Relaxed point defects in Na2Mo3Te4 (P-1)

Each is one defect in a periodic cell, named by the atoms that it adds and removes. Nearby atoms may have rearranged, and its site needn't be the most stable one. Unless it was free, the lattice is the bulk crystal's, which may come from another functional.

One Te vacancy (Mo24Na16Te31), relaxed in r2SCAN:
71
Lattice="6.3647 6.4492 8.1729 8.6862 -6.376 -8.0328 15.0618 2.4092 -16.2084" pbc="T T T"
Na 23.803 -2.54 -20.833
Te 21.233 -1.794 -18.997
Mo 18.844 -0.893 -17.92
Te 16.44 0.104 -17.106
Mo 20.008 -2.998 -16.756
Mo 20.99 -0.589 -16.469
Na 23.011 2.003 -16.21
Mo 17.65 -2.042 -15.835
Mo 18.724 0.392 -15.553
Te 17.677 3.182 -14.633
Te 25.198 3.233 -14.539
Mo 19.892 -1.731 -14.411
Te 13.63 0.717 -14.06
Te 21.042 0.781 -14.038
Te 17.551 -0.817 -13.283
Na 16.294 -3.659 -12.683
Na 22.587 3.967 -12.653
Na 11.361 1.846 -12.136
Na 18.737 1.906 -12.034
Na 14.95 -0.287 -11.508
Te 19.962 4.63 -10.973
Te 13.675 -3.108 -10.935
Te 24.075 3.033 -10.114
Te 16.437 3.144 -10.147
Mo 11.364 -2.156 -9.76
Mo 17.628 5.63 -9.681
Te 12.464 0.432 -9.595
Te 19.932 0.47 -9.573
Te 8.963 -1.114 -8.953
Te 16.455 -1.083 -8.909
Mo 12.494 -4.295 -8.657
Mo 18.796 3.464 -8.669
Mo 13.612 -1.906 -8.368
Mo 19.933 5.828 -8.378
Na 15.054 1.305 -8.034
Na 22.564 1.292 -7.997
Mo 10.182 -3.291 -7.696
Mo 16.525 4.54 -7.708
Mo 11.293 -0.905 -7.413
Mo 17.627 6.793 -7.427
Te 21.143 3.631 -7.158
Te 13.656 3.726 -7.209
Te 10.143 2.046 -6.543
Te 17.654 2.098 -6.488
Mo 12.449 -3.042 -6.295
Mo 18.769 4.687 -6.299
Te 6.033 -0.512 -5.993
Te 13.617 -0.522 -5.926
Te 10.118 -2.083 -5.112
Te 16.448 5.663 -5.115
Na 15.181 2.828 -4.582
Na 11.317 0.663 -4.036
Na 18.783 0.696 -3.973
Na 7.492 -1.431 -3.432
Na 13.792 6.169 -3.421
Te 12.518 3.334 -2.828
Te 9.003 1.713 -2.059
Te 16.529 1.805 -1.993
Mo 10.176 4.249 -1.679
Te 4.905 -0.723 -1.537
Te 12.407 -0.613 -1.435
Mo 11.332 2.146 -0.538
Mo 12.409 4.559 -0.275
Na 15.039 0.096 0.137
Mo 8.991 3.117 0.387
Mo 10.079 5.536 0.662
Te 6.152 2.221 0.855
Te 13.64 2.425 1.007
Mo 11.224 3.432 1.794
Te 8.885 4.357 2.941
Na 6.256 5 4.704
